Relaxed structures from a DFT study of CNC(CH3)NC adsorbed on Rh(111) precovered with 9.9 O per nm²

They can include metastable forms and reference structures, such as a clean host or a free molecule. Learned potentials proposed many of the starting structures, and made any amorphous part.

A slab (C4H3N2O10Rh64), relaxed in rev-vdW-DF2 with the first 32 atoms held:
83
Lattice="10.7803 0 0 -5.3901 9.336 0 0 0 25" pbc="T T F"
Rh 0 1.556 6
Rh 2.695 1.556 6
Rh 5.39 1.556 6
Rh 8.085 1.556 6
Rh -1.347 3.89 6
Rh 1.347 3.89 6
Rh 4.043 3.89 6
Rh 6.738 3.89 6
Rh -2.695 6.224 6
Rh 0 6.224 6
Rh 2.695 6.224 6
Rh 5.39 6.224 6
Rh -4.043 8.558 6
Rh -1.348 8.558 6
Rh 1.348 8.558 6
Rh 4.043 8.558 6
Rh 1.347 0.778 8.2
Rh 4.043 0.778 8.2
Rh 6.738 0.778 8.2
Rh 9.433 0.778 8.2
Rh 0 3.112 8.2
Rh 2.695 3.112 8.2
Rh 5.39 3.112 8.2
Rh 8.085 3.112 8.2
Rh -1.347 5.446 8.2
Rh 1.347 5.446 8.2
Rh 4.043 5.446 8.2
Rh 6.738 5.446 8.2
Rh -2.695 7.78 8.2
Rh 0 7.78 8.2
Rh 2.695 7.78 8.2
Rh 5.39 7.78 8.2
Rh 8.095 0.006 10.339
Rh 2.691 0.012 10.366
Rh 1.35 2.332 10.371
Rh 4.049 2.337 10.38
Rh 6.734 2.344 10.374
Rh 9.42 2.341 10.371
Rh 0.007 4.657 10.364
Rh 2.701 4.671 10.382
Rh 5.381 4.663 10.358
Rh 8.081 4.665 10.381
Rh -1.339 7.004 10.384
Rh 1.347 7.007 10.395
Rh 4.052 6.989 10.375
Rh 6.737 6.993 10.379
Rh 0.007 9.329 10.395
Rh 5.391 9.319 10.372
Rh -0.027 1.552 12.555
Rh 2.641 1.552 12.616
Rh 8.108 1.591 12.613
Rh 1.307 3.861 12.619
Rh 6.749 3.896 12.641
Rh 5.392 6.248 12.638
Rh -0.026 6.253 12.621
Rh -1.348 8.537 12.626
Rh 1.353 8.569 12.643
Rh 4.079 8.573 12.616
Rh 5.401 1.542 12.737
Rh -1.346 3.832 12.666
Rh -2.71 6.227 12.697
Rh 2.679 6.258 12.741
Rh -4.105 8.601 12.663
Rh 3.996 3.873 12.87
O 3.977 0.729 13.848
O 1.262 5.429 13.847
O 6.821 0.773 13.881
O 2.521 3.022 13.918
O 5.476 3.099 13.907
O -1.324 5.409 13.864
O 6.723 5.447 13.859
O 4.069 5.54 13.906
O -2.727 7.832 13.869
O 2.725 7.867 13.887
C 0.012 0.061 13.991
C -1.315 2.331 13.989
N 10.682 0.161 15.262
N 9.494 2.183 15.26
C 10.073 1.165 15.915
C 10.01 1.128 17.399
H 9.118 0.557 17.708
H 0.11 0.617 17.806
H -0.861 2.142 17.804

A slab (C4H3N2O10Rh64), relaxed in rev-vdW-DF2 with the first 32 atoms held:
83
Lattice="10.7803 0 0 -5.3901 9.336 0 0 0 25" pbc="T T F"
Rh 0 1.556 6
Rh 2.695 1.556 6
Rh 5.39 1.556 6
Rh 8.085 1.556 6
Rh -1.347 3.89 6
Rh 1.347 3.89 6
Rh 4.043 3.89 6
Rh 6.738 3.89 6
Rh -2.695 6.224 6
Rh 0 6.224 6
Rh 2.695 6.224 6
Rh 5.39 6.224 6
Rh -4.043 8.558 6
Rh -1.348 8.558 6
Rh 1.348 8.558 6
Rh 4.043 8.558 6
Rh 1.347 0.778 8.2
Rh 4.043 0.778 8.2
Rh 6.738 0.778 8.2
Rh 9.433 0.778 8.2
Rh 0 3.112 8.2
Rh 2.695 3.112 8.2
Rh 5.39 3.112 8.2
Rh 8.085 3.112 8.2
Rh -1.347 5.446 8.2
Rh 1.347 5.446 8.2
Rh 4.043 5.446 8.2
Rh 6.738 5.446 8.2
Rh -2.695 7.78 8.2
Rh 0 7.78 8.2
Rh 2.695 7.78 8.2
Rh 5.39 7.78 8.2
Rh 1.337 2.339 10.349
Rh 2.704 0.008 10.363
Rh 8.088 0 10.354
Rh 4.053 2.332 10.379
Rh 9.414 2.346 10.367
Rh 6.737 2.353 10.355
Rh 0.01 4.668 10.385
Rh 2.7 4.672 10.384
Rh 5.381 4.664 10.361
Rh 8.078 4.674 10.393
Rh -1.347 6.994 10.377
Rh 1.348 7.002 10.398
Rh 4.049 6.989 10.377
Rh 6.736 6.994 10.39
Rh 0 9.333 10.403
Rh 5.388 9.32 10.367
Rh -0.031 1.561 12.548
Rh 2.666 1.551 12.511
Rh 5.38 1.522 12.642
Rh 8.104 1.608 12.613
Rh 1.324 3.814 12.624
Rh 5.392 6.243 12.644
Rh -4.092 8.631 12.64
Rh 4.105 8.573 12.597
Rh -1.421 8.661 12.621
Rh -1.357 3.829 12.654
Rh 6.74 3.893 12.657
Rh -0.033 6.204 12.732
Rh 1.401 8.612 12.727
Rh 3.997 3.844 12.85
Rh 2.687 6.242 12.757
Rh -2.716 6.269 12.764
O -0.07 7.866 13.825
O 6.782 0.86 13.886
O 2.574 2.904 13.909
O 5.439 3.033 13.888
O 1.318 5.345 13.869
O -1.372 5.355 13.901
O 6.699 5.443 13.881
O 4.077 5.504 13.903
O -2.754 7.934 13.908
O 2.799 7.863 13.898
C 0.014 0.065 13.98
C -1.312 2.34 13.988
N -0.093 0.163 15.252
N 9.497 2.184 15.257
C 10.08 1.163 15.908
C 10.016 1.124 17.392
H 9.096 0.598 17.699
H 0.09 0.571 17.797
H -0.808 2.14 17.8

A slab (C4H3N2O10Rh64), relaxed in rev-vdW-DF2 with the first 32 atoms held:
83
Lattice="10.7803 0 0 -5.3901 9.336 0 0 0 25" pbc="T T F"
Rh 0 1.556 6
Rh 2.695 1.556 6
Rh 5.39 1.556 6
Rh 8.085 1.556 6
Rh -1.347 3.89 6
Rh 1.347 3.89 6
Rh 4.043 3.89 6
Rh 6.738 3.89 6
Rh -2.695 6.224 6
Rh 0 6.224 6
Rh 2.695 6.224 6
Rh 5.39 6.224 6
Rh -4.043 8.558 6
Rh -1.348 8.558 6
Rh 1.348 8.558 6
Rh 4.043 8.558 6
Rh 1.347 0.778 8.2
Rh 4.043 0.778 8.2
Rh 6.738 0.778 8.2
Rh 9.433 0.778 8.2
Rh 0 3.112 8.2
Rh 2.695 3.112 8.2
Rh 5.39 3.112 8.2
Rh 8.085 3.112 8.2
Rh -1.347 5.446 8.2
Rh 1.347 5.446 8.2
Rh 4.043 5.446 8.2
Rh 6.738 5.446 8.2
Rh -2.695 7.78 8.2
Rh 0 7.78 8.2
Rh 2.695 7.78 8.2
Rh 5.39 7.78 8.2
Rh 1.345 7.01 10.344
Rh 0.02 0.005 10.367
Rh 2.7 0.013 10.351
Rh 8.093 0.001 10.366
Rh 1.353 2.328 10.364
Rh 4.049 2.332 10.364
Rh 6.736 2.334 10.384
Rh 9.423 2.33 10.384
Rh 5.386 4.648 10.378
Rh -2.693 4.663 10.396
Rh 0.007 4.663 10.387
Rh 2.7 4.685 10.408
Rh -4.038 6.996 10.36
Rh -1.342 6.999 10.394
Rh 4.054 6.986 10.367
Rh 0.003 9.332 10.397
Rh 8.087 1.485 12.623
Rh 1.353 3.889 12.603
Rh 3.99 3.915 12.644
Rh 5.33 6.215 12.584
Rh 0.059 6.256 12.594
Rh -1.377 8.543 12.622
Rh 1.359 8.497 12.61
Rh 4.067 8.546 12.554
Rh -4.08 8.599 12.616
Rh -0.01 1.487 12.674
Rh 2.665 1.564 12.68
Rh -1.326 3.873 12.713
Rh 2.695 6.254 12.69
Rh 5.397 1.516 12.827
Rh 6.728 3.901 12.761
Rh -2.737 6.258 12.753
O 6.839 0.639 13.902
O 3.97 0.708 13.891
O 8.12 3.015 13.868
O 0.053 3.065 13.863
O 2.657 3.173 13.877
O 5.316 3.171 13.893
O -1.257 5.5 13.852
O 6.625 5.518 13.904
O 1.305 6.986 13.944
O -2.748 7.855 13.881
C 4.081 7.015 13.966
C 5.342 9.329 13.996
N 4.169 7.116 15.239
N 5.309 9.167 15.265
C 4.748 8.127 15.905
C 4.803 8.077 17.389
H 5.706 7.525 17.697
H 3.932 7.54 17.785
H 4.867 9.089 17.804

A slab (C4H3N2O10Rh64), relaxed in rev-vdW-DF2 with the first 32 atoms held:
83
Lattice="10.7803 0 0 -5.3901 9.336 0 0 0 25" pbc="T T F"
Rh 0 1.556 6
Rh 2.695 1.556 6
Rh 5.39 1.556 6
Rh 8.085 1.556 6
Rh -1.347 3.89 6
Rh 1.347 3.89 6
Rh 4.043 3.89 6
Rh 6.738 3.89 6
Rh -2.695 6.224 6
Rh 0 6.224 6
Rh 2.695 6.224 6
Rh 5.39 6.224 6
Rh -4.043 8.558 6
Rh -1.348 8.558 6
Rh 1.348 8.558 6
Rh 4.043 8.558 6
Rh 1.347 0.778 8.2
Rh 4.043 0.778 8.2
Rh 6.738 0.778 8.2
Rh 9.433 0.778 8.2
Rh 0 3.112 8.2
Rh 2.695 3.112 8.2
Rh 5.39 3.112 8.2
Rh 8.085 3.112 8.2
Rh -1.347 5.446 8.2
Rh 1.347 5.446 8.2
Rh 4.043 5.446 8.2
Rh 6.738 5.446 8.2
Rh -2.695 7.78 8.2
Rh 0 7.78 8.2
Rh 2.695 7.78 8.2
Rh 5.39 7.78 8.2
Rh 5.401 0.005 10.385
Rh 1.35 2.337 10.367
Rh 4.041 2.33 10.38
Rh 6.738 2.334 10.397
Rh 9.438 2.322 10.378
Rh -0.014 4.676 10.367
Rh 2.711 4.68 10.369
Rh 5.399 4.673 10.389
Rh 8.083 4.662 10.364
Rh -4.042 7.018 10.351
Rh -1.363 7.005 10.359
Rh 1.347 7.003 10.363
Rh 4.055 7.003 10.382
Rh -2.692 9.327 10.374
Rh 2.69 9.334 10.412
Rh 5.378 9.335 10.358
Rh 1.333 3.914 12.546
Rh 0.034 1.584 12.624
Rh 2.654 1.584 12.583
Rh -1.292 3.912 12.639
Rh 3.964 3.93 12.645
Rh -0.067 6.179 12.586
Rh 2.699 6.168 12.602
Rh 5.399 6.208 12.634
Rh -2.705 6.255 12.555
Rh -1.406 8.482 12.641
Rh 5.343 1.572 12.74
Rh 8.089 1.583 12.728
Rh -4.006 8.582 12.678
Rh 6.744 3.934 12.764
Rh 1.299 8.472 12.805
Rh 4.029 8.527 12.798
O 3.936 0.742 13.83
O 6.719 0.779 13.896
O 9.492 0.847 13.872
O 1.365 0.857 13.877
O 5.278 3.186 13.9
O 8.174 3.179 13.903
O 6.823 5.556 13.875
O -0.136 7.637 13.919
O 2.683 7.614 13.934
O 5.457 7.727 13.876
C 0.015 4.637 13.974
C 2.645 4.62 13.985
N 0.153 4.692 15.245
N 2.5 4.668 15.255
C 1.324 4.697 15.903
C 1.319 4.776 17.387
H 1.351 5.836 17.691
H 0.399 4.337 17.791
H 2.207 4.283 17.799

A slab (O10Rh64), relaxed in rev-vdW-DF2 with the first 32 atoms held:
74
Lattice="10.7803 0 0 -5.3901 9.336 0 0 0 25" pbc="T T F"
Rh 0 1.556 6
Rh 2.695 1.556 6
Rh 5.39 1.556 6
Rh 8.085 1.556 6
Rh -1.347 3.89 6
Rh 1.347 3.89 6
Rh 4.043 3.89 6
Rh 6.738 3.89 6
Rh -2.695 6.224 6
Rh 0 6.224 6
Rh 2.695 6.224 6
Rh 5.39 6.224 6
Rh -4.043 8.558 6
Rh -1.348 8.558 6
Rh 1.348 8.558 6
Rh 4.043 8.558 6
Rh 1.347 0.778 8.2
Rh 4.043 0.778 8.2
Rh 6.738 0.778 8.2
Rh 9.433 0.778 8.2
Rh 0 3.112 8.2
Rh 2.695 3.112 8.2
Rh 5.39 3.112 8.2
Rh 8.085 3.112 8.2
Rh -1.347 5.446 8.2
Rh 1.347 5.446 8.2
Rh 4.043 5.446 8.2
Rh 6.738 5.446 8.2
Rh -2.695 7.78 8.2
Rh 0 7.78 8.2
Rh 2.695 7.78 8.2
Rh 5.39 7.78 8.2
Rh 8.092 0.003 10.325
Rh 2.691 0.011 10.357
Rh 1.365 2.339 10.374
Rh 4.052 2.336 10.382
Rh 6.733 2.338 10.376
Rh 9.427 2.339 10.363
Rh 0.007 4.658 10.355
Rh 2.7 4.674 10.386
Rh 5.377 4.662 10.361
Rh 8.076 4.665 10.373
Rh -1.343 7.002 10.381
Rh 1.342 7.009 10.399
Rh 4.043 6.992 10.378
Rh 6.733 6.991 10.371
Rh 0.007 9.328 10.392
Rh 5.395 9.323 10.363
Rh -0.05 1.533 12.509
Rh 2.622 1.529 12.637
Rh 8.148 1.597 12.572
Rh -1.351 3.799 12.576
Rh 1.279 3.853 12.637
Rh 6.755 3.883 12.638
Rh -0.032 6.247 12.625
Rh 5.383 6.262 12.641
Rh -1.35 8.529 12.63
Rh -4.119 8.606 12.574
Rh 1.367 8.577 12.649
Rh 4.104 8.604 12.575
Rh 5.406 1.541 12.728
Rh -2.718 6.221 12.693
Rh 2.681 6.263 12.737
Rh 3.987 3.869 12.835
O 3.987 0.716 13.85
O 6.898 0.822 13.849
O -1.335 5.308 13.819
O -2.808 7.866 13.828
O 2.508 3.014 13.907
O 5.467 3.099 13.891
O 1.256 5.439 13.851
O 6.717 5.443 13.853
O 4.064 5.531 13.894
O 2.802 7.911 13.855
